Computed properties of Ti3RuZn4 (P4/mmm)

Ti3RuZn4 was modelled from Ti3RuPd4 (P4/mmm; itself a constructed crystal) by replacing Pd by Zn.

How was it computed?
The geometry is from r2SCAN (our DFT code, 500 eV cutoff) under symmetry constraints. Values from the hybrid HSE06 (our DFT code), PBEsol (our DFT code) and the machine-learned potential MACE-MPA-0 follow a separate relaxation.

Computing times, on virtual CPUs of a shared AMD EPYC server
Method | k-points | One run
r2SCAN (our DFT code) | 12×12×3 | 42 s on 1 CPU
r2SCAN (VASP) | 12×12×3 | not given
PBEsol (our DFT code) | 12×12×3 | 30 s on 1 CPU
OFR2 (VASP) | 12×12×3 | not given
r2SCAN+D3(BJ)-ATM (our DFT code) | 12×12×3 | 24 s on 1 CPU
HSE06 (our DFT code) | 10×10×3 | 36 s on 6 CPUs
HSEsol (our DFT code) | 10×10×3 | 29 s on 6 CPUs
MACE-MPA-0 | n/a | under 1 s on 1 CPU
PBEsol+DMFT (w2dynamics) | 12×12×2 | not given
One run is the wall time to compute the 8-atom cell from scratch, at fixed geometry with those k-points, plus any analysis of its bands, orbitals and charges, which differs between methods. DMFT's k-points and times are for primitive cells, which can have fewer atoms, and one run covers its bands and all the iterations of its loop.

The cell's proportions changed by 27% as it relaxed. HSE06 tends to make a metal's bands too wide and its moments too large, so a GGA is often nearer to measurement. The density of states is a broadened average over interpolated bands, and can be 20% or more from the value at the Fermi level itself.

What does the calculation predict?
Formation energy (eV/atom): r2SCAN gives −0.283, HSE06 gives −0.275, PBEsol gives −0.261, MACE-MPA-0 gives −0.260
Volume per atom (Å³): r2SCAN gives 14.94, HSE06 gives 15.17, PBEsol gives 14.65, MACE-MPA-0 gives 15.22
Bulk modulus (GPa): PBEsol gives 128, MACE-MPA-0 gives 103
Density of states at E_F (states/eV per atom): r2SCAN gives 0.82, HSE06 gives 0.62, PBEsol gives 0.87
Highest phonon at Γ (cm⁻¹): PBEsol gives 293, MACE-MPA-0 gives 224

It has no band gap in r2SCAN, and the states at the Fermi level are mainly Ti d. It has none in HSE06 or HSEsol either. Dynamical mean-field theory (PBEsol+DMFT in w2dynamics; U = 4.7 eV and J = 0.62 eV on Ru d; U = 3.7 eV and J = 0.57 eV on Ti d) describes the paramagnet at 600 K. Such results depend on U and J. The paramagnet is a Fermi liquid. It has a mass enhancement of 1.3 and no large unscreened d moment.

What is known of its stability?
At 0 K, PBEsol finds no imaginary vibration at the zone centre.

Where are the atoms?
data_Ti3RuZn4
_symmetry_space_group_name_H-M 'P4/mmm'
_symmetry_Int_Tables_number 123
_cell_length_a 2.945
_cell_length_b 2.945
_cell_length_c 13.775
_cell_angle_alpha 90
_cell_angle_beta 90
_cell_angle_gamma 90
loop_
_atom_site_label
_atom_site_fract_x
_atom_site_fract_y
_atom_site_fract_z
Ti1 0 0 0
Ti2 0.5 0.5 0.3854
Ru1 0 0 0.5
Zn1 0 0 0.2485
Zn2 0.5 0.5 0.1336